Relaxed structures: Pm-3n Nb3Pt(100) on Fm-3m ScB12(100)

1 cell of Nb3Pt(100) on 1 of ScB12(100), with [001] along [011]; the film is strained by +1.4% and +1.4% in the plane and −0.8% along its normal. The learned potential PET-MAD placed the film on the substrate, for up to three pairs of terminations. DFT then relaxed up to 6 Å on each side of the interface, with the rest of the substrate held and the rest of the film rigid, and the same atoms of each slab alone.

The interface (36 B, 15 Nb, 5 Pt and 3 Sc atoms), relaxed in r2SCAN+rVV10:
59
Lattice="5.2314 0 0 0 5.2314 0 0 0 35.84" pbc="T T F"
B 3.696 0.286 6.731
B 4.945 1.535 6.728
B 2.063 0.079 6.988
B 5.152 3.167 6.991
Sc 2.68 2.552 7.102
B 1.001 4.228 7.826
B 0.927 0.909 7.937
B 4.325 4.305 7.942
B 4.422 0.813 8.216
B 1.762 1.708 9.233
B 1.754 3.478 9.179
B 3.523 3.47 9.235
B 3.551 1.68 9.387
B 2.554 0.813 10.524
B 0.877 2.649 10.485
B 4.418 2.675 10.524
B 2.581 4.354 10.487
Sc 0.005 5.222 10.511
B 1.73 1.73 11.756
B 3.502 1.73 11.756
B 1.73 3.502 11.756
B 3.502 3.502 11.756
B 0.851 0.861 12.906
B 4.332 0.904 12.945
B 0.896 4.319 12.98
B 4.337 4.346 12.974
Sc 2.583 2.601 14.064
B 1.752 0.028 14.209
B 3.433 0.086 14.166
B 5.224 1.745 14.223
B 0.011 3.429 14.228
B 4.122 4.231 15.314
B 1.01 0.986 15.452
B 4.515 0.672 15.568
B 0.68 4.511 15.565
B 3.17 3.324 16.472
B 3.691 1.722 16.589
B 1.974 1.906 16.594
B 1.481 3.635 16.851
Nb 0.557 0.266 17.834
Nb 3.157 0.048 17.877
Pt 4.696 2.86 18.114
Nb 2.018 2.812 19.001
Pt 1.959 0.212 20.412
Nb 4.61 1.524 20.479
Nb 4.637 4.151 20.509
Nb 2.012 2.826 21.656
Nb 0.68 0.196 23.012
Nb 3.301 0.191 23.011
Pt 4.6 2.808 23.009
Nb 1.982 2.815 24.25
Pt 1.983 0.198 25.542
Nb 4.594 1.506 25.584
Nb 4.596 4.124 25.588
Nb 1.979 2.812 26.813
Nb 0.692 0.2 28.027
Nb 3.279 0.201 28.025
Pt 4.596 2.813 28.136
Nb 1.98 2.814 29.222

The strained slab of Pm-3n Nb3Pt(100) alone (15 Nb and 5 Pt atoms), relaxed in r2SCAN+rVV10:
20
Lattice="5.2314 0 0 0 5.2314 0 0 0 25.6" pbc="T T F"
Nb 0.726 0.179 7.161
Nb 3.353 0.177 7.163
Pt 4.653 2.792 7.297
Nb 2.037 2.798 8.168
Pt 2.037 0.183 9.609
Nb 4.652 1.471 9.67
Nb 4.654 4.125 9.67
Nb 2.036 2.798 10.832
Nb 0.73 0.182 12.176
Nb 3.351 0.178 12.175
Pt 4.65 2.794 12.172
Nb 2.032 2.801 13.414
Pt 2.033 0.184 14.706
Nb 4.644 1.492 14.748
Nb 4.645 4.11 14.751
Nb 2.029 2.799 15.976
Nb 0.742 0.186 17.191
Nb 3.328 0.188 17.189
Pt 4.646 2.799 17.3
Nb 2.03 2.801 18.385

The interface (36 B, 15 Nb, 5 Pt and 3 Sc atoms), relaxed in r2SCAN+rVV10:
59
Lattice="5.2314 0 0 0 5.2314 0 0 0 35.84" pbc="T T F"
B 3.696 0.286 6.881
B 4.945 1.535 6.878
B 2.063 0.079 7.138
B 5.152 3.167 7.141
Sc 2.68 2.552 7.252
B 1.001 4.228 7.976
B 0.927 0.909 8.087
B 4.325 4.305 8.092
B 4.422 0.813 8.366
B 1.754 3.478 9.329
B 1.762 1.708 9.383
B 3.523 3.47 9.384
B 3.551 1.68 9.537
B 0.877 2.649 10.635
B 2.581 4.354 10.636
B 2.554 0.813 10.674
B 4.418 2.675 10.674
Sc 0.005 5.222 10.661
B 1.73 1.73 11.906
B 3.502 1.73 11.906
B 1.73 3.502 11.906
B 3.502 3.502 11.906
B 0.867 0.865 13.064
B 4.358 0.855 13.054
B 0.902 4.324 13.13
B 4.316 4.326 13.126
Sc 2.597 2.62 14.27
B 5.219 3.359 14.281
B 1.758 0.111 14.376
B 3.464 0.12 14.376
B 5.213 1.663 14.391
B 0.897 4.22 15.498
B 4.316 4.221 15.499
B 0.879 0.826 15.753
B 4.338 0.827 15.757
B 1.736 3.271 16.622
B 3.474 3.273 16.623
B 1.542 1.516 17.212
B 3.675 1.517 17.215
Nb 5.222 4.731 17.612
Nb 2.608 3.064 18.733
Nb 2.609 0.473 19.047
Pt 5.224 1.898 19.016
Nb 5.227 4.388 20.275
Nb 1.312 1.745 21.486
Nb 3.909 1.747 21.487
Pt 2.612 4.272 21.524
Nb 5.226 4.34 22.811
Nb 2.612 0.408 24.051
Pt 5.228 1.712 24.055
Nb 2.605 3.019 24.051
Nb 5.226 4.325 25.391
Nb 1.313 1.706 26.561
Nb 3.919 1.708 26.553
Pt 2.616 4.326 26.556
Nb 0.006 4.316 28.036
Nb 2.595 0.394 29.016
Pt 5.188 1.69 28.95
Nb 2.584 3.049 29.003

The strained slab of Pm-3n Nb3Pt(100) alone (15 Nb and 5 Pt atoms), relaxed in r2SCAN+rVV10:
20
Lattice="5.2314 0 0 0 5.2314 0 0 0 25.6" pbc="T T F"
Nb 5.231 4.232 7.178
Pt 0.003 1.66 8.212
Nb 2.62 0.368 8.354
Nb 2.618 3.042 8.363
Nb 0.004 4.3 9.606
Nb 1.325 1.695 10.817
Nb 3.918 1.696 10.819
Pt 2.621 4.315 10.908
Nb 0.003 4.315 12.188
Nb 2.621 0.391 13.407
Pt 0.005 1.695 13.411
Nb 2.614 3.003 13.407
Nb 0.004 4.309 14.747
Nb 1.321 1.69 15.917
Nb 3.928 1.692 15.909
Pt 2.625 4.309 15.912
Nb 0.015 4.3 17.392
Pt 5.197 1.673 18.306
Nb 2.603 0.377 18.372
Nb 2.593 3.032 18.36
